Relaxed point defects in Sr3ZnTe4 (P-421c)

Each is one defect in a periodic cell, named by the atoms that it adds and removes. Nearby atoms may have rearranged, and its site needn't be the most stable one. Unless it was free, the lattice is the bulk crystal's, which may come from another functional.

One Te vacancy (Sr24Te31Zn8), relaxed in HSE06:
63
Lattice="7.9993 7.9993 -8.3108 7.9993 -7.9993 -8.3108 -7.9993 -7.9993 -8.3108" pbc="T T T"
Te 6.262 -6.553 -22.342
Zn 7.982 -7.921 -20.811
Sr 3.97 -7.988 -20.151
Te 9.436 -6.132 -19.402
Te 5.409 -5.776 -18.123
Te 2.64 -2.201 -18.115
Te 10.646 -2.209 -18.125
Te 2.627 -10.211 -18.04
Sr 8.028 -3.986 -17.26
Sr 15.834 -0.125 -16.742
Zn 4.036 -3.97 -16.644
Zn 3.478 -12.312 -16.048
Sr 4.062 -8.011 -16.002
Sr 11.936 0.035 -16.002
Sr 3.913 0.146 -16.004
Te 5.784 -2.543 -15.178
Te 2.276 -5.353 -15.138
Te 10.247 -5.361 -15.127
Te 1.834 -9.4 -13.992
Te -1.715 -6.591 -13.965
Te 9.741 -1.312 -13.981
Te 1.752 -1.221 -14.041
Te 6.264 -6.587 -13.927
Te 6.148 1.433 -13.931
Sr 0.048 -11.953 -13.133
Sr 8.055 -3.961 -13.109
Sr 0.06 -3.925 -13.139
Sr -3.974 -11.961 -12.478
Zn 0.038 -8.006 -12.51
Sr 4.083 -4.01 -12.488
Zn 7.957 0.026 -12.486
Sr -3.929 -3.983 -12.311
Sr 4.002 -7.985 -11.854
Sr -3.918 -7.972 -11.816
Sr 4.022 -0.005 -11.835
Te -1.34 -9.821 -11.051
Te 1.375 -6.209 -11.017
Te 6.622 -1.803 -11.006
Te -1.364 -1.728 -11.016
Te 9.366 1.81 -11.031
Te 9.408 -6.244 -10.894
Te 5.388 -5.777 -9.808
Te 2.612 -2.202 -9.82
Te 5.394 2.216 -9.791
Te -2.66 -5.798 -9.71
Sr -0.061 -3.985 -8.974
Sr 8.029 -3.99 -8.963
Sr 8.027 3.973 -8.956
Sr -0.113 -7.965 -8.376
Sr 8.067 -0.026 -8.383
Zn 4.009 -3.973 -8.34
Sr 0.03 -0.014 -8.285
Zn 4.014 4.01 -8.318
Sr 4.044 0.024 -7.673
Te 2.222 -5.322 -6.858
Te 5.823 -2.61 -6.87
Te -2.206 -2.627 -6.844
Te 5.783 5.408 -6.847
Te 1.835 -1.326 -5.617
Sr 0.031 -3.947 -4.848
Sr -3.867 -3.945 -4.151
Zn 0.028 0.01 -4.136
Te -1.384 -1.81 -2.712
